Relaxed structures: KTiF2Cl2

In KTiF2Cl2, every Ti atom was replaced by V, Cr, Mn or Ru. Each began in the structure of KTiF2Cl2, and the atoms and the lattice relaxed within its symmetry.

KTiF2Cl2 (P4/mmm), spin-polarized, relaxed in PBEsol (Quantum ESPRESSO):
{"group": "P4/mmm", "cell": {"a": 3.895, "c": 8.137}, "sites": [["Cl", "2h", 0.5, 0.5, 0.2031], ["F", "2e", 0, 0.5, 0.5], ["K", "1a", 0, 0, 0], ["Ti", "1d", 0.5, 0.5, 0.5]]}

KCrF2Cl2 (P4/mmm), spin-polarized, not the ground state, relaxed in PBEsol (Quantum ESPRESSO):
{"group": "P4/mmm", "cell": {"a": 3.839, "c": 7.885}, "sites": [["Cl", "2h", 0.5, 0.5, 0.2065], ["Cr", "1d", 0.5, 0.5, 0.5], ["F", "2e", 0, 0.5, 0.5], ["K", "1a", 0, 0, 0]]}

KMnF2Cl2 (P4/mmm), spin-polarized, unstable to distortion according to a learned potential, relaxed in PBEsol (Quantum ESPRESSO):
{"group": "P4/mmm", "cell": {"a": 3.874, "c": 7.852}, "sites": [["Cl", "2h", 0.5, 0.5, 0.2041], ["F", "2e", 0, 0.5, 0.5], ["K", "1a", 0, 0, 0], ["Mn", "1d", 0.5, 0.5, 0.5]]}

KRuF2Cl2 (P4/mmm), spin-polarized, unstable to distortion according to a learned potential, relaxed in PBEsol (Quantum ESPRESSO):
{"group": "P4/mmm", "cell": {"a": 3.958, "c": 7.825}, "sites": [["Cl", "2h", 0.5, 0.5, 0.2012], ["F", "2e", 0, 0.5, 0.5], ["K", "1a", 0, 0, 0], ["Ru", "1d", 0.5, 0.5, 0.5]]}

KCrF2Cl2 (P4/mmm), held on the lattice of KTiF2Cl2, spin-polarized, relaxed in r2SCAN (VASP):
{"group": "P4/mmm", "cell": {"a": 3.919, "c": 8.237}, "sites": [["Cl", "2h", 0.5, 0.5, 0.2138], ["Cr", "1d", 0.5, 0.5, 0.5], ["F", "2e", 0, 0.5, 0.5], ["K", "1a", 0, 0, 0]]}

KCrF2Cl2 (P4/mmm), held on the lattice of KTiF2Cl2, spin-polarized, relaxed in PBEsol (Quantum ESPRESSO):
{"group": "P4/mmm", "cell": {"a": 3.895, "c": 8.137}, "sites": [["Cl", "2h", 0.5, 0.5, 0.2127], ["Cr", "1d", 0.5, 0.5, 0.5], ["F", "2e", 0, 0.5, 0.5], ["K", "1a", 0, 0, 0]]}
